Relaxed structures: CaAg3Ga2

Biaxial strain was applied to CaAg3Ga2 in the (001) plane. Positive strain is tensile. Indices refer to the conventional cell of the ordered crystal (Cmmm). On the hexagonal axes of the simpler crystal in which Ga and Ag aren't told apart, (001) is of the type {0001}. The atoms and the rest of the lattice relaxed, so that the only stress is the imposed one.

CaAg3Ga2 (Cmmm), relaxed in r2SCAN-L (VASP):
{"group": "Cmmm", "cell": {"a": 5.313, "b": 9.812, "c": 4.555}, "sites": [["Ag", "2c", 0, 0.5, 0.5], ["Ag", "4i", 0, 0.324, 0], ["Ca", "2a", 0, 0, 0], ["Ga", "4f", 0.25, 0.25, 0.5]]}

CaAg3Ga2 (Cmmm), relaxed in HISS (our DFT code):
{"group": "Cmmm", "cell": {"a": 5.318, "b": 9.876, "c": 4.538}, "sites": [["Ag", "2c", 0, 0.5, 0.5], ["Ag", "4i", 0, 0.3208, 0], ["Ca", "2a", 0, 0, 0], ["Ga", "4f", 0.25, 0.25, 0.5]]}

CaAg3Ga2 (Cmmm), relaxed in rev-vdW-DF2 (CP2K):
{"group": "Cmmm", "cell": {"a": 5.34, "b": 9.777, "c": 4.57}, "sites": [["Ag", "2c", 0, 0.5, 0.5], ["Ag", "4i", 0, 0.3249, 0], ["Ca", "2a", 0, 0, 0], ["Ga", "4f", 0.25, 0.25, 0.5]]}

CaAg3Ga2 (Cmmm), -2% biaxial strain in the (001) plane, relaxed in r2SCAN (our DFT code):
{"group": "Cmmm", "cell": {"a": 5.195, "b": 9.555, "c": 4.575}, "sites": [["Ag", "2c", 0, 0.5, 0.5], ["Ag", "4i", 0, 0.3246, 0], ["Ca", "2a", 0, 0, 0], ["Ga", "4f", 0.25, 0.25, 0.5]]}

CaAg3Ga2 (Cmmm), -2% biaxial strain in the (001) plane, relaxed in PBEsol (our DFT code):
{"group": "Cmmm", "cell": {"a": 5.163, "b": 9.456, "c": 4.538}, "sites": [["Ag", "2c", 0, 0.5, 0.5], ["Ag", "4i", 0, 0.3251, 0], ["Ca", "2a", 0, 0, 0], ["Ga", "4f", 0.25, 0.25, 0.5]]}

CaAg3Ga2 (Cmmm), -2% biaxial strain in the (001) plane, relaxed in r2SCAN-L (VASP):
{"group": "Cmmm", "cell": {"a": 5.207, "b": 9.615, "c": 4.61}, "sites": [["Ag", "2c", 0, 0.5, 0.5], ["Ag", "4i", 0, 0.3251, 0], ["Ca", "2a", 0, 0, 0], ["Ga", "4f", 0.25, 0.25, 0.5]]}

CaAg3Ga2 (Cmmm), -2% biaxial strain in the (001) plane, relaxed in HISS (our DFT code):
{"group": "Cmmm", "cell": {"a": 5.212, "b": 9.679, "c": 4.581}, "sites": [["Ag", "2c", 0, 0.5, 0.5], ["Ag", "4i", 0, 0.3223, 0], ["Ca", "2a", 0, 0, 0], ["Ga", "4f", 0.25, 0.25, 0.5]]}

CaAg3Ga2 (Cmmm), -2% biaxial strain in the (001) plane, relaxed in HSE06 (our DFT code):
{"group": "Cmmm", "cell": {"a": 5.237, "b": 9.67, "c": 4.588}, "sites": [["Ag", "2c", 0, 0.5, 0.5], ["Ag", "4i", 0, 0.3232, 0], ["Ca", "2a", 0, 0, 0], ["Ga", "4f", 0.25, 0.25, 0.5]]}

CaAg3Ga2 (Cmmm), -2% biaxial strain in the (001) plane, relaxed in rev-vdW-DF2 (CP2K):
{"group": "Cmmm", "cell": {"a": 5.234, "b": 9.586, "c": 4.627}, "sites": [["Ag", "2c", 0, 0.5, 0.5], ["Ag", "4i", 0, 0.326, 0], ["Ca", "2a", 0, 0, 0], ["Ga", "4f", 0.25, 0.25, 0.5]]}

CaAg3Ga2 (Cmmm), -1% biaxial strain in the (001) plane, relaxed in r2SCAN (our DFT code):
{"group": "Cmmm", "cell": {"a": 5.248, "b": 9.653, "c": 4.548}, "sites": [["Ag", "2c", 0, 0.5, 0.5], ["Ag", "4i", 0, 0.3239, 0], ["Ca", "2a", 0, 0, 0], ["Ga", "4f", 0.25, 0.25, 0.5]]}

CaAg3Ga2 (Cmmm), -1% biaxial strain in the (001) plane, relaxed in PBEsol (our DFT code):
{"group": "Cmmm", "cell": {"a": 5.215, "b": 9.553, "c": 4.51}, "sites": [["Ag", "2c", 0, 0.5, 0.5], ["Ag", "4i", 0, 0.3244, 0], ["Ca", "2a", 0, 0, 0], ["Ga", "4f", 0.25, 0.25, 0.5]]}

CaAg3Ga2 (Cmmm), -1% biaxial strain in the (001) plane, relaxed in r2SCAN-L (VASP):
{"group": "Cmmm", "cell": {"a": 5.26, "b": 9.713, "c": 4.585}, "sites": [["Ag", "2c", 0, 0.5, 0.5], ["Ag", "4i", 0, 0.3245, 0], ["Ca", "2a", 0, 0, 0], ["Ga", "4f", 0.25, 0.25, 0.5]]}

CaAg3Ga2 (Cmmm), -1% biaxial strain in the (001) plane, relaxed in HISS (our DFT code):
{"group": "Cmmm", "cell": {"a": 5.266, "b": 9.778, "c": 4.559}, "sites": [["Ag", "2c", 0, 0.5, 0.5], ["Ag", "4i", 0, 0.3215, 0], ["Ca", "2a", 0, 0, 0], ["Ga", "4f", 0.25, 0.25, 0.5]]}

CaAg3Ga2 (Cmmm), -1% biaxial strain in the (001) plane, relaxed in HSE06 (our DFT code):
{"group": "Cmmm", "cell": {"a": 5.291, "b": 9.768, "c": 4.564}, "sites": [["Ag", "2c", 0, 0.5, 0.5], ["Ag", "4i", 0, 0.3225, 0], ["Ca", "2a", 0, 0, 0], ["Ga", "4f", 0.25, 0.25, 0.5]]}

CaAg3Ga2 (Cmmm), -1% biaxial strain in the (001) plane, relaxed in rev-vdW-DF2 (CP2K):
{"group": "Cmmm", "cell": {"a": 5.287, "b": 9.684, "c": 4.598}, "sites": [["Ag", "2c", 0, 0.5, 0.5], ["Ag", "4i", 0, 0.3254, 0], ["Ca", "2a", 0, 0, 0], ["Ga", "4f", 0.25, 0.25, 0.5]]}

CaAg3Ga2 (Cmmm), +1% biaxial strain in the (001) plane, relaxed in r2SCAN (our DFT code):
{"group": "Cmmm", "cell": {"a": 5.354, "b": 9.848, "c": 4.489}, "sites": [["Ag", "2c", 0, 0.5, 0.5], ["Ag", "4i", 0, 0.3225, 0], ["Ca", "2a", 0, 0, 0], ["Ga", "4f", 0.25, 0.25, 0.5]]}

CaAg3Ga2 (Cmmm), +1% biaxial strain in the (001) plane, relaxed in PBEsol (our DFT code):
{"group": "Cmmm", "cell": {"a": 5.321, "b": 9.745, "c": 4.451}, "sites": [["Ag", "2c", 0, 0.5, 0.5], ["Ag", "4i", 0, 0.3233, 0], ["Ca", "2a", 0, 0, 0], ["Ga", "4f", 0.25, 0.25, 0.5]]}

CaAg3Ga2 (Cmmm), +1% biaxial strain in the (001) plane, relaxed in r2SCAN-L (VASP):
{"group": "Cmmm", "cell": {"a": 5.366, "b": 9.909, "c": 4.523}, "sites": [["Ag", "2c", 0, 0.5, 0.5], ["Ag", "4i", 0, 0.3232, 0], ["Ca", "2a", 0, 0, 0], ["Ga", "4f", 0.25, 0.25, 0.5]]}

CaAg3Ga2 (Cmmm), +1% biaxial strain in the (001) plane, relaxed in HISS (our DFT code):
{"group": "Cmmm", "cell": {"a": 5.372, "b": 9.975, "c": 4.517}, "sites": [["Ag", "2c", 0, 0.5, 0.5], ["Ag", "4i", 0, 0.3201, 0], ["Ca", "2a", 0, 0, 0], ["Ga", "4f", 0.25, 0.25, 0.5]]}

CaAg3Ga2 (Cmmm), +1% biaxial strain in the (001) plane, relaxed in HSE06 (our DFT code):
{"group": "Cmmm", "cell": {"a": 5.397, "b": 9.966, "c": 4.521}, "sites": [["Ag", "2c", 0, 0.5, 0.5], ["Ag", "4i", 0, 0.3209, 0], ["Ca", "2a", 0, 0, 0], ["Ga", "4f", 0.25, 0.25, 0.5]]}

CaAg3Ga2 (Cmmm), +1% biaxial strain in the (001) plane, relaxed in rev-vdW-DF2 (CP2K):
{"group": "Cmmm", "cell": {"a": 5.394, "b": 9.879, "c": 4.54}, "sites": [["Ag", "2c", 0, 0.5, 0.5], ["Ag", "4i", 0, 0.3245, 0], ["Ca", "2a", 0, 0, 0], ["Ga", "4f", 0.25, 0.25, 0.5]]}

CaAg3Ga2 (Cmmm), +2% biaxial strain in the (001) plane, relaxed in r2SCAN (our DFT code):
{"group": "Cmmm", "cell": {"a": 5.407, "b": 9.945, "c": 4.462}, "sites": [["Ag", "2c", 0, 0.5, 0.5], ["Ag", "4i", 0, 0.3218, 0], ["Ca", "2a", 0, 0, 0], ["Ga", "4f", 0.25, 0.25, 0.5]]}

CaAg3Ga2 (Cmmm), +2% biaxial strain in the (001) plane, relaxed in PBEsol (our DFT code):
{"group": "Cmmm", "cell": {"a": 5.374, "b": 9.842, "c": 4.423}, "sites": [["Ag", "2c", 0, 0.5, 0.5], ["Ag", "4i", 0, 0.3228, 0], ["Ca", "2a", 0, 0, 0], ["Ga", "4f", 0.25, 0.25, 0.5]]}

CaAg3Ga2 (Cmmm), +2% biaxial strain in the (001) plane, relaxed in r2SCAN-L (VASP):
{"group": "Cmmm", "cell": {"a": 5.419, "b": 10.007, "c": 4.498}, "sites": [["Ag", "2c", 0, 0.5, 0.5], ["Ag", "4i", 0, 0.3225, 0], ["Ca", "2a", 0, 0, 0], ["Ga", "4f", 0.25, 0.25, 0.5]]}

CaAg3Ga2 (Cmmm), +2% biaxial strain in the (001) plane, relaxed in HISS (our DFT code):
{"group": "Cmmm", "cell": {"a": 5.425, "b": 10.074, "c": 4.497}, "sites": [["Ag", "2c", 0, 0.5, 0.5], ["Ag", "4i", 0, 0.3191, 0], ["Ca", "2a", 0, 0, 0], ["Ga", "4f", 0.25, 0.25, 0.5]]}

CaAg3Ga2 (Cmmm), +2% biaxial strain in the (001) plane, relaxed in HSE06 (our DFT code):
{"group": "Cmmm", "cell": {"a": 5.451, "b": 10.064, "c": 4.5}, "sites": [["Ag", "2c", 0, 0.5, 0.5], ["Ag", "4i", 0, 0.3201, 0], ["Ca", "2a", 0, 0, 0], ["Ga", "4f", 0.25, 0.25, 0.5]]}

CaAg3Ga2 (Cmmm), +2% biaxial strain in the (001) plane, relaxed in rev-vdW-DF2 (CP2K):
{"group": "Cmmm", "cell": {"a": 5.448, "b": 9.977, "c": 4.51}, "sites": [["Ag", "2c", 0, 0.5, 0.5], ["Ag", "4i", 0, 0.3241, 0], ["Ca", "2a", 0, 0, 0], ["Ga", "4f", 0.25, 0.25, 0.5]]}

CaAg3Ga2 (Cmmm), +2% biaxial strain in the (001) plane, other dimensions held, relaxed in r2SCAN (our DFT code):
{"group": "Cmmm", "cell": {"a": 5.407, "b": 9.945, "c": 4.519}, "sites": [["Ag", "2c", 0, 0.5, 0.5], ["Ag", "4i", 0, 0.3221, 0], ["Ca", "2a", 0, 0, 0], ["Ga", "4f", 0.25, 0.25, 0.5]]}

CaAg3Ga2 (Cmmm), +2% biaxial strain in the (001) plane, other dimensions held, relaxed in PBEsol (our DFT code):
{"group": "Cmmm", "cell": {"a": 5.374, "b": 9.842, "c": 4.481}, "sites": [["Ag", "2c", 0, 0.5, 0.5], ["Ag", "4i", 0, 0.323, 0], ["Ca", "2a", 0, 0, 0], ["Ga", "4f", 0.25, 0.25, 0.5]]}

CaAg3Ga2 (Cmmm), +2% biaxial strain in the (001) plane, other dimensions held, relaxed in r2SCAN-L (VASP):
{"group": "Cmmm", "cell": {"a": 5.419, "b": 10.007, "c": 4.555}, "sites": [["Ag", "2c", 0, 0.5, 0.5], ["Ag", "4i", 0, 0.3227, 0], ["Ca", "2a", 0, 0, 0], ["Ga", "4f", 0.25, 0.25, 0.5]]}

CaAg3Ga2 (Cmmm), +2% biaxial strain in the (001) plane, other dimensions held, relaxed in HISS (our DFT code):
{"group": "Cmmm", "cell": {"a": 5.425, "b": 10.074, "c": 4.539}, "sites": [["Ag", "2c", 0, 0.5, 0.5], ["Ag", "4i", 0, 0.3193, 0], ["Ca", "2a", 0, 0, 0], ["Ga", "4f", 0.25, 0.25, 0.5]]}

CaAg3Ga2 (Cmmm), +2% biaxial strain in the (001) plane, other dimensions held, relaxed in HSE06 (our DFT code):
{"group": "Cmmm", "cell": {"a": 5.451, "b": 10.064, "c": 4.543}, "sites": [["Ag", "2c", 0, 0.5, 0.5], ["Ag", "4i", 0, 0.3203, 0], ["Ca", "2a", 0, 0, 0], ["Ga", "4f", 0.25, 0.25, 0.5]]}

CaAg3Ga2 (Cmmm), +2% biaxial strain in the (001) plane, other dimensions held, relaxed in rev-vdW-DF2 (CP2K):
{"group": "Cmmm", "cell": {"a": 5.448, "b": 9.977, "c": 4.569}, "sites": [["Ag", "2c", 0, 0.5, 0.5], ["Ag", "4i", 0, 0.3245, 0], ["Ca", "2a", 0, 0, 0], ["Ga", "4f", 0.25, 0.25, 0.5]]}
